Relaxed point defects in ZnSiCu2S4 (I-42m)

Each is one defect in a periodic cell, named by the atoms that it adds and removes. Nearby atoms may have rearranged, and its site needn't be the most stable one. Unless it was free, the lattice is the bulk crystal's, which may come from another functional.

Cu in place of one Zn atom (Cu25S48Si12Zn11, charge -1), relaxed in r2SCAN:
96
Lattice="-7.8376 -7.8376 -5.2414 7.8376 -7.8376 -5.2414 5.2251 -5.2251 10.4828" pbc="T T T"
S 1.378 -14.295 -9.226
Cu 0.013 -13.075 -7.885
S 1.209 -11.667 -6.534
Zn 2.614 -13.06 -5.253
Si -5.243 -10.43 -5.271
Si 0 -10.449 -5.244
Si 5.243 -10.43 -5.212
Zn -2.637 -7.841 -5.244
Zn 2.636 -7.838 -5.243
S 4.013 -16.895 -3.955
S 1.22 -14.458 -3.961
S -1.22 -11.67 -3.959
S 3.995 -11.679 -3.96
S -4.009 -9.238 -3.957
S 1.219 -9.229 -3.959
S 6.459 -9.214 -3.983
S -1.225 -6.444 -3.96
S 4.007 -6.436 -3.963
Cu 2.613 -15.679 -2.622
Cu 0.001 -13.064 -2.627
Cu 5.225 -13.06 -2.626
Cu -2.614 -10.452 -2.622
Cu 2.614 -10.453 -2.622
Cu 7.824 -10.438 -2.645
Cu 5.232 -7.85 -2.65
Cu -5.239 -7.826 -2.648
Cu -0.001 -7.834 -2.627
Cu -2.612 -5.224 -2.613
Cu 2.616 -5.226 -2.625
S -1.393 -14.277 -1.281
S 3.831 -14.278 -1.287
S 1.393 -11.843 -1.286
S 6.624 -11.843 -1.293
S -1.395 -9.054 -1.288
S 9.055 -9.056 -1.293
S 3.828 -9.047 -1.293
S -3.835 -6.627 -1.294
S 1.392 -6.616 -1.286
S 6.621 -6.624 -1.296
S -1.398 -3.83 -1.279
S 3.837 -3.836 -1.29
Cu 5.222 -20.895 0.001
Si 2.631 -18.302 -0.029
Zn 5.22 -15.695 -0.005
Si -2.615 -13.059 0.01
Si 2.611 -13.065 0.002
Si 7.835 -13.062 0
Zn -0.017 -10.46 0.004
Zn 5.221 -10.452 -0.017
Zn 10.44 -10.447 0.001
Si -2.617 -7.832 0
Si 2.609 -7.838 -0.001
Si 7.838 -7.838 -0.01
Zn -0.001 -5.206 0.003
Zn 5.222 -5.232 -0.018
S 3.827 -17.07 1.281
S 1.388 -14.271 1.287
S 6.615 -14.285 1.282
S 9.056 -11.853 1.29
S -1.399 -11.845 1.298
S 3.833 -11.843 1.284
S 1.388 -9.058 1.282
S 6.615 -9.059 1.277
S -1.39 -6.621 1.287
S 3.832 -6.623 1.287
S 1.398 -3.826 1.28
Cu 2.609 -15.677 2.609
Cu 7.841 -15.677 2.622
Cu -0.011 -13.075 2.644
Cu 5.227 -13.066 2.622
Cu 10.46 -13.053 2.646
Cu -2.627 -10.458 2.645
Cu 2.609 -10.45 2.62
Cu 7.838 -10.448 2.614
Cu 0.001 -7.842 2.628
Cu 5.231 -7.84 2.623
Cu 2.612 -5.219 2.611
S 4.002 -14.457 3.954
S 9.232 -14.463 3.958
S 1.217 -11.662 3.958
S 6.445 -11.67 3.957
S 11.682 -11.683 3.982
S -1.214 -9.233 3.959
S 4.007 -9.231 3.953
S 9.22 -9.222 3.954
S 1.223 -6.44 3.955
S 4.004 -4.005 3.958
Si 5.226 -10.449 5.243
Zn 7.837 -7.843 5.246
Si -0.016 -10.465 5.271
Zn 2.616 -7.834 5.255
S 1.228 -9.225 6.53
S 6.434 -9.232 6.532
S 4.01 -6.44 6.536
Cu 5.238 -7.833 7.886
S 6.601 -6.602 9.223

One Cu vacancy (Cu23S48Si12Zn12, charge -1), relaxed in r2SCAN:
95
Lattice="-7.8376 -7.8376 -5.2414 7.8376 -7.8376 -5.2414 5.2251 -5.2251 10.4828" pbc="T T T"
Zn 0.019 -15.623 -10.446
S 1.355 -14.206 -9.178
S -1.143 -14.42 -6.551
S -3.996 -11.664 -6.518
S 1.131 -11.696 -6.548
Zn -2.546 -13.088 -5.27
Zn 2.541 -13.031 -5.284
Si 0.024 -10.458 -5.247
Si -5.221 -10.446 -5.243
Si 5.219 -10.446 -5.237
Zn -2.617 -7.852 -5.247
Zn 2.627 -7.834 -5.229
S 4.003 -16.897 -3.955
S 1.216 -14.468 -3.953
S 3.995 -11.676 -3.968
S 6.434 -9.226 -3.958
S -1.226 -6.44 -3.953
S 4.011 -6.444 -3.956
S -1.221 -11.651 -3.944
S -4.026 -9.22 -3.944
S 1.224 -9.219 -3.945
Cu 2.611 -15.676 -2.616
Cu 0.001 -13.061 -2.632
Cu 5.212 -13.062 -2.628
Cu 2.619 -10.451 -2.619
Cu -2.621 -10.442 -2.619
Cu 7.832 -10.443 -2.621
Cu -5.272 -7.796 -2.65
Cu -0.003 -7.834 -2.621
Cu 5.267 -7.796 -2.592
Cu -2.625 -5.224 -2.615
Cu 2.625 -5.224 -2.615
S -1.393 -14.277 -1.283
S 3.837 -14.291 -1.276
S 1.398 -11.849 -1.285
S 6.615 -11.848 -1.294
S 9.049 -9.05 -1.284
S -1.401 -9.049 -1.282
S 3.84 -9.043 -1.296
S -3.847 -6.617 -1.282
S 1.392 -6.614 -1.286
S -1.398 -3.83 -1.286
Si 2.627 -18.261 0.016
Zn 5.189 -15.744 0.038
Si 2.617 -13.071 0.002
Si 7.822 -13.072 0.003
Zn -0.004 -10.453 -0.004
Zn 5.221 -10.449 -0.007
Zn 10.422 -10.443 0
Si -2.628 -7.829 0.001
Si 2.622 -7.83 -0.006
Si 7.805 -7.82 -0.012
Zn -0.008 -5.224 0.002
S 3.861 -17.15 1.315
S 1.401 -14.29 1.29
S 6.613 -14.297 1.281
S 9.046 -11.857 1.288
S -1.396 -11.848 1.287
S 3.834 -11.846 1.285
S 1.402 -9.054 1.278
S 6.611 -9.07 1.29
S -1.398 -6.621 1.29
S 3.838 -6.611 1.277
S 1.389 -3.827 1.284
Cu 2.648 -15.712 2.588
Cu 0.003 -13.07 2.625
Cu 5.226 -13.075 2.622
Cu 10.442 -13.07 2.63
Cu -2.615 -10.451 2.625
Cu 7.834 -10.456 2.618
Cu 2.617 -10.448 2.616
Cu 0.004 -7.843 2.617
Cu 5.227 -7.836 2.618
Cu 2.614 -5.222 2.612
Cu 7.795 -15.72 2.651
S 9.217 -14.472 3.95
S 1.231 -11.673 3.949
S -1.209 -9.232 3.949
S 9.221 -9.234 3.947
S 1.217 -6.438 3.949
S 4.001 -14.46 3.96
S 6.44 -11.672 3.959
S 11.654 -11.669 3.952
S 4.01 -9.229 3.957
S 4 -4.001 3.961
Si 5.224 -10.452 5.246
Zn 2.59 -7.851 5.243
Zn 7.843 -7.843 5.238
Si 5.219 -5.226 5.243
Si -0.018 -10.48 5.252
S 1.207 -9.233 6.526
S 6.442 -9.232 6.533
S 3.995 -6.447 6.523
Cu 5.224 -7.832 7.863
S 6.611 -6.613 9.207
